Relaxed structures: GaAs0.6875Sb0.3125/In0.125Al0.875As on AlAs(001)

Each layer is strained to the substrate's lattice, and an alloy is one quasirandom cell.

A superlattice of the two layers (Al20As42Ga24In4Sb6), relaxed in r2SCAN:
96
Lattice="8.0115 0 0 0 8.0115 0 0 0 35.0314" pbc="T T T"
Ga 0.096 7.986 0.739
Ga 3.908 7.984 0.741
Ga 0.02 4.029 0.859
Ga 3.987 4.027 0.894
As 2.004 7.984 2.246
Sb 6.006 8.003 2.247
As 1.997 4.031 2.316
As 6.014 4.015 2.291
Ga 2 1.977 3.667
Ga 2.01 6.034 3.724
Ga 6.01 2.078 3.77
Ga 6.002 5.934 3.8
As 0.031 1.996 5.134
As 3.973 1.998 5.135
As 0.026 6.017 5.159
As 3.981 6.014 5.198
Ga 0.089 4.001 6.525
Ga 0.004 0.006 6.587
Ga 4.004 0.031 6.62
Ga 3.91 3.978 6.561
As 1.984 0.021 8.037
As 6.031 0.037 8.04
As 1.981 3.979 8.031
Sb 6.024 3.989 8.063
Ga 1.997 5.994 9.402
Ga 1.932 2.012 9.498
Ga 6.011 6.126 9.518
Ga 6.116 1.909 9.614
As 0.052 2.005 11.084
Sb 3.987 1.986 11.08
Sb 0.038 6.017 11.083
Sb 3.966 6.019 11.077
Ga 0.116 0.099 12.598
Ga 8.01 3.921 12.637
Ga 3.879 0.001 12.698
Ga 4.018 3.997 12.692
Sb 6.027 0.015 14.126
As 2.007 3.977 14.075
As 6.011 3.976 14.105
As 1.972 0.03 14.174
Ga 1.996 5.972 15.502
Ga 2.02 2.041 15.584
Ga 6.013 5.902 15.606
Ga 5.987 2.096 15.657
As 0.038 5.885 16.948
As 0.019 2.123 16.995
As 3.965 5.985 16.992
As 3.982 2.026 17.08
Al 3.977 7.983 18.445
Al 0.043 4.024 18.503
Al 3.964 4.035 18.486
In 0.024 7.992 18.455
As 6.006 4.115 19.842
As 5.905 7.906 19.915
As 2.007 4.011 19.979
As 2.103 8.008 20.02
Al 2.02 2.009 21.415
In 5.991 2.022 21.387
Al 2.015 6.003 21.423
Al 5.993 5.993 21.403
As 8.005 6.01 22.832
As 0.089 2 22.907
As 3.914 2.007 22.937
As 4.009 5.999 22.855
Al 0.011 4.02 24.29
Al 3.994 4.02 24.295
Al 0.009 7.996 24.294
Al 3.994 7.993 24.3
As 2.012 4.016 25.714
As 5.998 4.004 25.696
As 2.001 8.001 25.733
As 6.007 8.011 25.713
Al 2.018 2.014 27.136
Al 5.99 2.011 27.133
Al 2.016 5.998 27.134
Al 5.99 5.999 27.13
As 8.009 2.089 28.513
As 0.004 5.919 28.493
As 4.006 1.995 28.599
As 3.994 6.015 28.576
Al 0.008 4.017 30.003
Al 3.998 4.018 30.004
In 0.022 7.999 30.041
Al 3.986 7.997 30.034
As 2.003 4.004 31.445
As 6.01 4.099 31.397
As 5.907 7.913 31.512
As 2.107 0.003 31.601
Al 2.018 2.054 32.944
Al 2.018 5.957 32.936
In 5.989 2.031 32.976
Al 5.992 5.974 32.966
As 0.015 5.973 34.36
As 3.989 5.952 34.393
As 0.109 2.034 34.456
As 3.89 2.051 34.492
